Relaxed point defects in Mg2SeS3 (P21)

Each is one defect in a periodic cell, named by the atoms that it adds and removes. Nearby atoms may have rearranged, and its site needn't be the most stable one. Unless it was free, the lattice is the bulk crystal's, which may come from another functional.

Se in place of one Mg atom (Mg15S24Se9, charge -4), relaxed in r2SCAN+rVV10:
48
Lattice="-6.1511 6.1748 -6.1771 -6.1511 -6.1748 -6.1771 -6.2036 6.1748 6.1865" pbc="T T T"
S -11.7 -0.558 -11.432
S -12.886 0.726 -10.282
S -9.353 0.739 -8.719
Mg -9.214 3.052 -7.843
S -12.929 2.756 -7.192
Se -8.64 -0.598 -7.086
Se -14.462 5.229 -6.995
Se -11.867 0.871 -6.929
Se -10.168 2.208 -5.583
S -5.578 -0.544 -5.234
S -11.516 5.595 -5.203
Mg -15.315 6.006 -4.787
Mg -6.189 -3.045 -4.685
Mg -12.356 3.11 -4.58
Mg -6.259 3.201 -4.495
Mg -9.123 6.116 -4.472
Mg -9.348 0.05 -4.311
S -12.912 6.7 -4.056
S -8.615 -2.409 -4.003
S -6.801 0.647 -4.012
S -8.579 3.774 -4.041
S -14.759 3.639 -3.942
S -5.495 -2.301 -2.332
S -10.191 1.029 -2.301
S -3.709 0.665 -2.184
S -11.869 3.863 -2.16
S -9.932 6.859 -2.152
S -5.524 3.702 -2.112
S -11.854 9.852 -2.138
Mg -9.278 3.137 -1.779
Mg -9.387 9.306 -1.657
Mg -3.128 3.086 -1.604
Mg -6.11 0.047 -1.518
Mg -12.244 0.104 -1.54
Mg -12.378 6.264 -1.534
S -6.766 2.473 -0.961
Se -2.431 -0.64 -0.894
S -13.007 2.606 -0.936
Se -8.682 5.533 -0.868
S -12.951 8.656 -0.787
Se -9.885 2.414 0.794
Se -3.754 2.442 0.912
Se -9.951 8.617 0.92
S -5.582 5.318 1.472
Mg -6.334 2.97 1.592
Mg -9.32 6.117 1.605
S -8.676 3.73 2.158
S -6.921 6.692 2.272

Se in place of one Mg atom (Mg15S24Se9, charge -1, atomic moments summing to 0.7 μB), loosely relaxed in r2SCAN+rVV10:
48
Lattice="-6.1511 6.1748 -6.1771 -6.1511 -6.1748 -6.1771 -6.2036 6.1748 6.1865" pbc="T T T"
S -11.728 -0.568 -11.422
S -12.916 0.678 -10.236
S -9.561 0.709 -8.586
S -11.756 3.767 -8.353
Mg -9.218 3.064 -7.81
Se -8.505 -0.632 -7.154
S -13.105 2.794 -7.112
Se -11.518 0.401 -6.889
Se -10.033 2.292 -5.416
S -11.667 5.604 -5.261
S -5.572 -0.61 -5.236
Mg -15.426 6.083 -4.697
Mg -6.24 -3.082 -4.633
Mg -12.397 3.187 -4.634
Mg -6.266 3.168 -4.589
Mg -9.214 0.002 -4.531
Mg -9.174 6.129 -4.525
S -6.775 0.633 -4.053
S -12.957 6.729 -4.051
S -8.652 -2.409 -4.039
S -14.808 3.721 -4.017
S -8.631 3.734 -4.027
S -3.724 0.646 -2.205
S -9.928 0.72 -2.188
S -5.54 3.618 -2.194
S -11.743 3.714 -2.18
S -9.897 6.823 -2.193
S -11.79 9.899 -2.188
Mg -9.208 3.138 -1.673
Mg -3.123 3.057 -1.663
Mg -9.361 9.241 -1.703
Mg -6.106 0.055 -1.579
Mg -12.239 6.205 -1.567
Mg -12.301 0.07 -1.471
Se -8.629 -0.654 -0.991
S -6.773 2.453 -0.978
Se -2.464 -0.65 -0.901
S -12.968 2.541 -0.949
Se -8.587 5.58 -0.883
S -12.938 8.668 -0.944
Se -9.934 2.455 0.859
Se -3.796 2.469 0.867
Se -9.957 8.637 0.856
S -5.717 5.522 1.283
Mg -6.342 2.98 1.546
Mg -9.338 6.136 1.584
S -8.675 3.738 2.178
S -6.923 6.846 2.328

Se in place of one S atom (Mg16S23Se9, charge -2), loosely relaxed in r2SCAN+rVV10:
48
Lattice="-6.1511 6.1748 -6.1771 -6.1511 -6.1748 -6.1771 -6.2036 6.1748 6.1865" pbc="T T T"
S -12.925 0.618 -10.248
S -9.898 0.582 -8.332
S -11.698 3.698 -8.313
Mg -12.33 0.108 -7.835
Mg -9.232 2.95 -7.684
S -12.991 2.538 -7.145
Se -8.726 -0.728 -6.949
S -5.552 5.517 -5.196
S -11.754 5.57 -5.198
S -5.58 -0.624 -5.14
Se -10.008 2.342 -5.143
Mg -6.117 -3.107 -4.669
Mg -6.343 2.993 -4.574
Mg -12.434 3.127 -4.6
Mg -9.269 6.094 -4.561
Mg -15.419 6.12 -4.49
Mg -9.653 -0.367 -4.237
S -8.428 -2.58 -4.095
S -14.806 3.718 -3.964
S -12.925 6.813 -3.972
S -6.842 0.492 -3.895
S -8.699 3.709 -3.949
S -3.735 0.638 -2.159
S -5.594 3.71 -2.162
S -9.987 6.826 -2.204
S -11.762 3.74 -2.115
S -9.803 0.846 -2.025
Mg -9.341 9.292 -1.704
Mg -12.212 -0.025 -1.595
Mg -3.093 3.031 -1.623
Mg -6.11 0.02 -1.518
Mg -9.208 3.169 -1.55
Mg -12.407 6.214 -1.428
S -12.935 2.442 -0.967
Se -2.4 -0.692 -0.929
S -6.75 2.52 -0.882
Se -8.642 5.625 -0.892
Se -8.587 -0.58 -0.823
Se -13.092 8.541 -0.761
S -5.778 5.704 0.743
Se -3.698 2.382 0.87
Se -9.857 2.452 0.933
Se -10.004 8.684 0.879
Mg -6.204 3.19 1.646
Mg -9.346 6.171 1.648
S -6.892 6.849 2.09
S -8.648 3.756 2.281
S -5.078 4.244 3.492

Se in place of one S atom (Mg16S23Se9, charge -4), loosely relaxed in r2SCAN+rVV10:
48
Lattice="-6.1511 6.1748 -6.1771 -6.1511 -6.1748 -6.1771 -6.2036 6.1748 6.1865" pbc="T T T"
S -10.388 1.132 -8.859
S -11.813 3.909 -8.136
Mg -12.291 0.138 -7.884
Mg -9.12 -3.092 -7.69
Mg -9.263 2.883 -7.724
S -13.029 2.616 -7.042
Se -8.677 -0.839 -6.791
S -11.858 -0.394 -5.453
S -5.624 5.438 -5.269
Se -10.017 2.288 -5.161
S -11.823 5.588 -5.176
S -5.522 -0.701 -5.026
Mg -6.331 2.973 -4.614
Mg -12.451 3.13 -4.557
Mg -9.375 6.038 -4.588
Mg -15.487 6.208 -4.46
Mg -5.876 -3.405 -4.301
Mg -9.453 -0.512 -4.332
S -6.96 6.618 -4.185
S -8.697 3.703 -4.026
S -8.301 -2.793 -3.94
S -6.806 0.499 -3.885
S -14.842 3.762 -3.939
S -12.942 6.843 -3.909
S -5.543 3.72 -2.196
S -10.069 6.783 -2.171
S -3.728 0.686 -2.144
S -9.76 0.849 -2.119
S -11.774 3.707 -2.101
Mg -9.179 3.224 -1.668
Mg -9.347 9.249 -1.669
Mg -12.188 -0.029 -1.636
Mg -6.157 0.137 -1.467
Mg -12.564 6.093 -1.264
Se -2.423 -0.731 -0.982
S -12.844 2.349 -0.917
S -6.733 2.586 -0.896
Se -8.603 5.664 -0.913
Se -8.625 -0.54 -0.793
Se -13.096 8.535 -0.802
Se -9.753 2.573 0.715
Se -3.638 2.34 0.936
Se -9.986 8.674 0.897
Mg -6.159 3.211 1.623
Mg -9.33 6.167 1.66
S -6.889 6.849 2.092
S -8.593 3.785 2.188
S -5.014 4.249 3.452

Se in place of one S atom (Mg16S23Se9, charge -3, atomic moments summing to 0.6 μB), loosely relaxed in r2SCAN+rVV10:
48
Lattice="-6.1511 6.1748 -6.1771 -6.1511 -6.1748 -6.1771 -6.2036 6.1748 6.1865" pbc="T T T"
S -10.039 0.74 -8.493
S -11.752 3.762 -8.298
Mg -12.301 0.164 -7.873
Mg -9.203 -3.103 -7.75
Mg -9.259 2.909 -7.728
S -13 2.569 -7.118
Se -8.605 -0.845 -6.791
Se -9.999 2.335 -5.158
S -5.581 5.503 -5.222
S -11.77 5.574 -5.191
S -5.534 -0.623 -5.094
Mg -6.115 -3.117 -4.662
Mg -6.338 3.003 -4.574
Mg -12.431 3.129 -4.591
Mg -9.292 6.082 -4.564
Mg -15.47 6.163 -4.468
Mg -9.563 -0.426 -4.308
S -6.828 6.78 -4.129
S -8.412 -2.694 -3.984
S -14.809 3.739 -3.954
S -8.699 3.712 -3.962
S -12.937 6.817 -3.961
S -6.821 0.505 -3.889
S -5.578 3.72 -2.155
S -10.033 6.796 -2.182
S -3.723 0.664 -2.142
S -9.774 0.834 -2.082
S -11.761 3.722 -2.114
Mg -9.374 9.263 -1.665
Mg -12.196 -0.038 -1.612
Mg -9.205 3.177 -1.578
Mg -6.119 0.042 -1.505
Mg -12.481 6.181 -1.372
S -12.89 2.385 -0.965
Se -2.405 -0.718 -0.947
S -6.747 2.53 -0.887
Se -8.619 5.637 -0.9
Se -8.603 -0.571 -0.809
Se -13.098 8.555 -0.757
S -5.761 5.723 0.726
Se -3.693 2.362 0.905
Se -9.859 2.499 0.865
Se -9.998 8.681 0.9
Mg -6.2 3.192 1.628
Mg -9.322 6.174 1.664
S -6.88 6.848 2.088
S -8.641 3.76 2.244
S -5.071 4.237 3.47

S in place of one Mg atom (Mg15S25Se8, charge +2), relaxed in r2SCAN+rVV10:
48
Lattice="-6.1511 6.1748 -6.1771 -6.1511 -6.1748 -6.1771 -6.2036 6.1748 6.1865" pbc="T T T"
S -11.66 -0.516 -11.361
S -12.865 0.657 -10.163
S -9.846 0.647 -8.393
S -11.732 3.741 -8.32
Mg -9.236 3.09 -7.768
Mg -12.296 0.025 -7.706
Se -8.583 -0.631 -7.101
S -12.936 2.509 -7.122
Se -9.911 2.466 -5.27
S -5.539 -0.579 -5.19
S -11.74 -0.544 -5.223
S -11.813 5.591 -5.233
Mg -6.277 -3.02 -4.591
Mg -12.396 3.123 -4.604
Mg -6.227 3.065 -4.583
S -15.438 6.223 -4.614
Mg -9.263 -0.019 -4.544
Mg -9.262 6.152 -4.542
S -8.636 -2.42 -3.957
S -6.779 0.601 -3.983
S -14.823 3.782 -4.015
S -8.591 3.758 -4.02
S -13.01 6.79 -4.049
S -3.68 0.673 -2.187
S -5.567 3.731 -2.152
S -9.921 6.801 -2.183
S -9.913 0.68 -2.132
S -11.738 3.73 -2.134
S -11.748 9.906 -2.14
Mg -9.218 3.082 -1.683
Mg -12.326 0.062 -1.595
Mg -6.053 0.084 -1.555
Mg -3.098 3.069 -1.596
Mg -9.286 9.175 -1.626
Mg -12.282 6.206 -1.484
Se -2.427 -0.621 -0.875
S -12.948 2.513 -0.927
S -6.769 2.511 -0.945
Se -8.648 5.536 -0.86
S -12.952 8.679 -0.937
Se -8.655 -0.59 -0.835
Se -9.903 2.444 0.934
Se -3.766 2.463 0.931
Se -9.941 8.658 0.908
Mg -6.229 3.2 1.54
Mg -9.285 6.153 1.65
S -8.627 3.705 2.21
S -6.83 6.815 2.155

S in place of one Mg atom (Mg15S25Se8, charge -2), loosely relaxed in r2SCAN+rVV10:
48
Lattice="-6.1511 6.1748 -6.1771 -6.1511 -6.1748 -6.1771 -6.2036 6.1748 6.1865" pbc="T T T"
S -11.728 -0.553 -11.436
S -12.917 0.689 -10.248
S -9.593 0.661 -8.573
S -11.773 3.768 -8.351
Mg -9.267 3.003 -7.824
Se -8.419 -0.636 -7.21
S -13.146 2.835 -7.092
S -11.389 0.243 -6.547
Se -10.068 2.206 -5.424
S -11.65 5.605 -5.275
S -5.565 -0.606 -5.243
Mg -12.422 3.157 -4.667
Mg -15.417 6.104 -4.683
Mg -6.224 -3.077 -4.62
Mg -9.203 -0.034 -4.597
Mg -6.282 3.181 -4.59
Mg -9.164 6.127 -4.538
S -6.781 0.635 -4.069
S -8.64 3.748 -4.054
S -12.941 6.741 -4.079
S -8.648 -2.414 -4.041
S -14.82 3.727 -4.016
S -3.742 0.658 -2.192
S -9.924 0.754 -2.207
S -5.533 3.638 -2.213
S -11.737 3.707 -2.205
S -9.884 6.836 -2.2
S -11.797 9.905 -2.192
Mg -3.122 3.082 -1.661
Mg -9.201 3.163 -1.701
Mg -9.35 9.257 -1.7
Mg -6.121 0.041 -1.587
Mg -12.216 6.208 -1.608
Mg -12.304 0.092 -1.476
Se -8.645 -0.651 -1.007
S -6.762 2.469 -0.993
S -12.945 8.67 -0.95
Se -2.484 -0.674 -0.918
S -12.953 2.559 -0.938
Se -8.575 5.594 -0.885
Se -9.927 2.465 0.834
Se -3.792 2.471 0.86
Se -9.973 8.651 0.854
S -5.701 5.557 1.377
Mg -6.34 3 1.528
Mg -9.348 6.142 1.582
S -8.68 3.736 2.177
S -7.01 6.86 2.38

S in place of one Mg atom (Mg15S25Se8, charge -4), loosely relaxed in r2SCAN+rVV10:
48
Lattice="-6.1511 6.1748 -6.1771 -6.1511 -6.1748 -6.1771 -6.2036 6.1748 6.1865" pbc="T T T"
S -13.061 0.813 -10.417
S -10.221 -0.457 -9.8
S -11.734 3.738 -8.388
S -9.872 0.594 -8.141
Mg -9.162 -3.108 -7.85
Mg -15.398 3.138 -7.775
Mg -9.201 3.151 -7.762
S -12.964 2.449 -7.284
Se -8.4 -0.685 -6.939
Se -9.966 2.233 -5.578
S -6.029 5.619 -5.521
S -5.523 -0.539 -5.195
S -11.694 5.587 -5.205
Mg -12.195 3.004 -4.791
Mg -6.164 -2.974 -4.693
Mg -9.3 0.013 -4.589
Mg -6.333 3.247 -4.522
Mg -9.274 6.093 -4.498
S -12.9 0.602 -4.097
S -8.609 -2.417 -3.973
S -6.771 0.675 -4.024
S -14.479 3.419 -3.969
S -12.885 6.795 -3.973
S -8.365 4.081 -3.604
S -9.847 0.688 -2.21
S -3.851 0.663 -2.211
S -11.669 3.74 -2.219
S -5.398 3.79 -2.156
S -11.72 9.92 -2.166
S -9.89 6.889 -2.105
Mg -6.191 6.135 -1.837
Mg -12.272 0.138 -1.712
Mg -9.136 3.13 -1.588
Mg -12.244 6.229 -1.583
Mg -6.207 0.049 -1.519
S -12.881 2.547 -0.988
Se -2.391 -0.51 -0.928
S -6.704 2.472 -0.897
S -12.915 8.707 -0.932
Se -8.66 -0.594 -0.806
Se -8.575 5.698 -0.744
Se -9.902 2.507 0.882
Se -3.736 2.479 0.891
S -5.626 5.418 0.948
Se -9.933 8.729 0.935
Mg -6.277 3.043 1.566
Mg -9.291 6.255 1.689
S -8.654 3.789 2.219

S in place of one Mg atom (Mg15S25Se8, charge -1, atomic moments summing to 0.7 μB), loosely relaxed in r2SCAN+rVV10:
48
Lattice="-6.1511 6.1748 -6.1771 -6.1511 -6.1748 -6.1771 -6.2036 6.1748 6.1865" pbc="T T T"
S -11.736 -0.563 -11.432
S -12.928 0.673 -10.241
S -9.608 0.716 -8.585
S -11.752 3.74 -8.347
Mg -9.226 3.04 -7.814
Se -8.522 -0.613 -7.182
S -13.058 2.685 -7.132
S -11.388 0.284 -6.609
S -5.576 -0.615 -5.251
Se -9.962 2.369 -5.322
S -11.67 5.596 -5.27
Mg -12.408 3.181 -4.656
Mg -15.442 6.1 -4.675
Mg -6.246 -3.089 -4.633
Mg -9.193 0.009 -4.574
Mg -6.241 3.159 -4.603
Mg -9.183 6.166 -4.551
S -6.77 0.627 -4.061
S -12.959 6.717 -4.056
S -8.662 -2.396 -4.048
S -14.811 3.728 -4.032
S -8.621 3.759 -4.023
S -3.737 0.643 -2.212
S -9.918 0.703 -2.209
S -5.551 3.627 -2.223
S -11.752 3.72 -2.184
S -9.891 6.823 -2.199
S -11.783 9.903 -2.197
Mg -9.216 3.14 -1.656
Mg -3.143 3.069 -1.682
Mg -9.33 9.236 -1.703
Mg -6.113 0.045 -1.581
Mg -12.24 6.213 -1.577
Mg -12.303 0.077 -1.466
Se -8.634 -0.65 -0.978
S -6.77 2.453 -0.997
S -12.936 8.673 -0.955
Se -2.469 -0.654 -0.916
S -12.976 2.548 -0.949
Se -8.561 5.584 -0.903
Se -9.951 8.638 0.841
Se -9.94 2.463 0.85
Se -3.811 2.491 0.854
S -5.798 5.558 1.284
Mg -6.357 2.956 1.539
Mg -9.344 6.135 1.567
S -8.677 3.74 2.172
S -6.958 6.895 2.363

Se in place of one Mg atom (Mg35S54Se19, charge +2), relaxed in r2SCAN+rVV10:
108
Lattice="-0.0263 12.3495 6.1818 12.3547 -6.1748 -0.0094 6.2299 0 -12.3684" pbc="T T T"
Se 14.842 -3.724 -11.48
Mg 12.328 -3.044 -10.827
Mg 9.35 -0.032 -10.774
S 16.141 -2.448 -10.192
S 5.623 0.603 -10.219
S 11.792 0.642 -10.201
S 12.972 -2.438 -8.364
S 8.683 0.649 -8.364
S 14.848 0.647 -8.387
S 6.843 3.691 -8.367
S 12.992 3.728 -8.353
Mg 15.415 -3.064 -7.845
Mg 9.349 3.105 -7.788
Mg 15.47 3.063 -7.841
Se 6.212 0.04 -7.748
Mg 12.464 0.059 -7.749
Mg 6.27 6.252 -7.746
S 5.626 2.526 -7.177
S 17.955 2.518 -7.175
S 11.811 -3.673 -7.135
Se 9.935 -0.632 -7.065
Se 16.146 -0.621 -7.092
S 11.794 2.506 -7.145
Se 9.952 5.578 -7.076
Se 16.129 5.552 -7.097
Se 14.821 -3.71 -5.312
Se 8.632 2.471 -5.293
Se 14.799 2.459 -5.311
Se 8.612 8.648 -5.284
S 12.968 -0.582 -5.246
S 6.749 -0.549 -5.222
S 6.79 5.597 -5.237
S 12.942 5.589 -5.247
S 6.803 11.74 -5.19
Mg 6.089 9.268 -4.69
Mg 12.314 -3.033 -4.622
Mg 15.45 -0.034 -4.576
Mg 12.304 3.134 -4.635
Mg 6.17 3.168 -4.564
Mg 15.381 6.108 -4.609
Mg 9.275 6.16 -4.554
Mg 3.053 -0.003 -4.49
Mg 9.337 0.013 -4.536
S 9.908 -2.415 -4.006
S 11.784 0.646 -4.031
S 5.562 0.665 -4.049
S 3.758 3.737 -4.006
S 16.088 3.738 -4.015
S 9.917 3.75 -3.995
S 5.582 6.808 -4.026
S 11.764 6.818 -4.028
S 9.906 9.918 -3.986
S 12.97 -2.451 -2.161
S 6.794 -2.433 -2.168
S 14.8 0.619 -2.213
S 2.444 0.673 -2.155
S 8.628 0.654 -2.196
S 12.972 3.739 -2.176
S 8.618 6.841 -2.194
S 14.836 6.842 -2.232
S 6.806 3.722 -2.143
S 6.748 9.892 -2.146
Mg 15.411 2.994 -1.694
Mg 9.276 -3.111 -1.641
Mg 12.409 0.045 -1.566
Mg 3.105 3.074 -1.625
Mg 9.287 3.06 -1.627
Mg 6.246 6.193 -1.569
Mg 12.396 6.214 -1.574
Mg 9.339 9.209 -1.618
Mg 6.258 0.047 -1.522
S 11.76 -3.674 -0.965
S 5.584 2.501 -0.96
S 11.771 2.518 -0.97
S 5.545 8.715 -0.952
Se 3.752 -0.636 -0.912
Se 9.918 -0.632 -0.907
Se 3.756 5.555 -0.896
Se 9.908 5.561 -0.9
Se 3.72 11.733 -0.922
S 12.953 -0.556 0.939
Se 2.428 2.454 0.908
Se 8.604 2.464 0.889
S 6.763 5.599 0.941
S 12.95 5.593 0.928
Se 2.424 8.662 0.87
Se 8.584 8.66 0.886
S 6.764 -0.586 0.967
Mg 12.3 -2.978 1.5
Mg 12.275 3.135 1.547
Mg 9.257 -0.025 1.617
Mg 6.11 3.135 1.555
Mg 3.072 6.155 1.625
Mg 9.244 6.157 1.622
Mg 6.087 9.255 1.6
S 11.745 6.823 2.125
S 11.738 0.64 2.154
S 3.713 3.739 2.199
S 9.892 3.751 2.175
S 5.55 6.8 2.154
S 3.711 9.942 2.167
S 2.421 6.832 3.988
S 8.609 6.839 3.987
S 0.59 9.915 4.018
Mg 3.067 9.234 4.543
Mg 6.219 6.224 4.61
Mg 12.376 6.226 4.573
S 5.558 8.693 5.208
